Relaxed structures: P63/mmc CuScO2(10-10) on Pmc21 InGaN2(010) [wurtzite (10-10)]

1 cell of CuScO2(10-10) on 2 of InGaN2(010), with [1-210] along [100]; the film is strained by +4.0% and −4.2% in the plane and +0.7% along its normal. The learned potential PET-MAD placed the film on the substrate, for up to three pairs of terminations. DFT then relaxed up to 6 Å on each side of the interface, with the rest of the substrate held and the rest of the film rigid, and the same atoms of each slab alone.

The strained slab of P63/mmc CuScO2(10-10) alone (14 Cu, 28 O and 14 Sc atoms), relaxed in r2SCAN+rVV10:
56
Lattice="3.3411 0 0 0 10.8993 0 0 0 32" pbc="T T F"
O 1.663 0.739 6.747
O 1.665 4.335 6.75
Cu 1.664 2.537 6.782
Sc 3.333 0.016 7.642
Sc 3.335 5.06 7.643
O 1.665 6.211 8.519
O 1.663 9.766 8.521
Cu 1.664 7.989 8.665
O 3.333 0.758 9.521
Cu 3.334 2.54 9.523
O 3.336 4.321 9.522
Sc 1.666 5.321 10.407
Sc 1.663 10.659 10.407
O 3.337 6.214 11.338
Cu 3.335 7.99 11.309
O 3.333 9.767 11.338
O 1.662 0.756 12.275
Cu 1.665 2.541 12.271
O 1.667 4.325 12.274
Sc 3.338 5.265 13.201
Sc 3.333 10.716 13.2
O 1.669 6.205 14.125
Cu 1.665 7.99 14.131
O 1.662 9.775 14.127
O 3.333 0.756 15.077
Cu 3.336 2.541 15.072
O 3.338 4.325 15.075
Sc 1.667 5.265 16.002
Sc 1.662 10.716 16.002
O 3.339 6.205 16.927
Cu 3.336 7.99 16.932
O 3.332 9.775 16.928
O 1.662 0.756 17.878
Cu 1.665 2.541 17.873
O 1.667 4.325 17.876
Sc 3.338 5.265 18.803
Sc 3.333 10.716 18.802
O 1.669 6.205 19.727
Cu 1.665 7.99 19.733
O 1.662 9.775 19.729
O 3.331 0.763 20.661
Cu 3.337 2.541 20.678
O 3.34 4.32 20.66
Sc 1.668 5.214 21.594
Sc 1.66 10.767 21.593
O 3.34 6.204 22.482
Cu 3.334 7.989 22.473
O 3.33 9.775 22.48
Cu 1.667 2.539 23.343
O 1.661 0.759 23.479
O 1.672 4.32 23.477
Sc 3.334 5.458 24.361
Sc 3.325 10.518 24.359
Cu 1.662 7.985 25.247
O 1.654 9.784 25.249
O 1.665 6.185 25.257

The interface (14 Cu, 16 Ga, 16 In, 32 N, 28 O and 14 Sc atoms), relaxed in r2SCAN+rVV10:
120
Lattice="3.3411 0 0 0 10.8993 0 0 0 56" pbc="T T F"
N 1.67 3.511 7.04
N 1.67 8.96 7.04
Ga 1.668 5.277 7.406
Ga 1.668 10.726 7.406
N 3.338 0.595 7.989
In 0.001 2.744 7.987
N 3.338 6.044 7.989
In 0.001 8.194 7.987
In 3.338 5.421 10.141
In 3.338 10.87 10.141
N 3.34 3.261 10.151
N 3.34 8.711 10.151
Ga 1.67 2.728 11.053
Ga 1.67 8.178 11.053
N 1.668 0.78 11.163
N 1.668 6.23 11.163
N 1.671 3.499 12.842
N 1.671 8.948 12.842
Ga 1.671 5.442 12.941
Ga 1.671 10.892 12.941
N 0 0.553 13.85
N 0 6.003 13.85
In 0 2.724 13.916
In 0 8.173 13.916
In 0 5.449 15.939
In 0 10.898 15.939
N 0 3.278 16.005
N 0 8.728 16.005
Ga 1.671 2.717 16.914
Ga 1.671 8.167 16.914
N 1.671 0.774 17.013
N 1.671 6.223 17.013
N 1.671 3.499 18.691
N 1.671 8.948 18.691
Ga 1.671 5.442 18.789
Ga 1.671 10.892 18.789
N 0 0.553 19.698
N 0 6.003 19.698
In 0 2.724 19.764
In 0 8.173 19.764
In 0 5.449 21.788
In 0 10.898 21.788
N 0 3.278 21.854
N 0 8.728 21.854
Ga 1.671 2.717 22.762
Ga 1.671 8.167 22.762
N 1.671 0.774 22.861
N 1.671 6.223 22.861
N 1.671 8.943 24.543
Ga 1.671 0 24.606
N 1.671 3.498 24.552
Ga 1.671 5.438 24.673
N 0 0.588 25.435
In 0.001 2.748 25.634
N 0 5.951 25.617
In 0 8.1 25.563
In 0.001 10.802 27.461
N 0.001 8.682 27.664
N 0.002 3.35 27.809
In 0.001 5.538 27.841
N 1.671 0.705 28.351
Ga 1.673 2.554 28.422
Ga 1.672 8.13 28.493
N 1.671 6.297 28.904
O 1.673 9.246 30.241
Cu 1.674 0.302 30.297
O 1.677 2.352 30.43
Sc 0.003 8.613 31.337
Sc 0.006 3.12 31.378
O 1.677 4.121 32.29
O 1.673 7.663 32.293
Cu 1.675 5.892 32.362
Cu 0.005 0.427 32.962
O 0.003 9.545 33.142
O 0.007 2.21 33.171
Sc 1.678 3.183 34.131
Sc 1.673 8.605 34.121
O 0.007 4.104 35.041
Cu 0.005 5.894 35.011
O 0.003 7.683 35.042
Cu 1.676 0.443 35.991
O 1.679 2.227 35.995
O 1.673 9.557 35.996
Sc 0.008 3.167 36.921
Sc 0.003 8.618 36.921
O 1.68 4.107 37.846
O 1.673 7.677 37.847
Cu 1.676 5.892 37.851
Cu 0.006 0.443 38.792
O 0.008 2.227 38.796
O 0.003 9.557 38.797
Sc 1.679 3.167 39.722
Sc 1.673 8.618 39.722
O 0.009 4.107 40.647
O 0.002 7.677 40.648
Cu 0.006 5.892 40.652
Cu 1.676 0.443 41.593
O 1.679 2.227 41.597
O 1.673 9.557 41.598
Sc 0.008 3.167 42.523
Sc 0.003 8.618 42.523
O 1.68 4.107 43.448
O 1.673 7.677 43.45
Cu 1.676 5.892 43.453
Cu 0.007 0.443 44.398
O 0.009 2.222 44.38
O 0.001 9.564 44.381
Sc 1.679 3.116 45.314
Sc 1.671 8.669 45.314
O 0.01 4.106 46.203
Cu 0.004 5.891 46.193
O 0 7.678 46.2
Cu 1.678 0.442 47.063
O 1.684 2.222 47.197
O 1.672 9.56 47.2
Sc 0.004 3.36 48.082
Sc 3.336 8.42 48.08
O 1.676 4.087 48.978
Cu 1.673 5.887 48.967
O 1.665 7.686 48.969
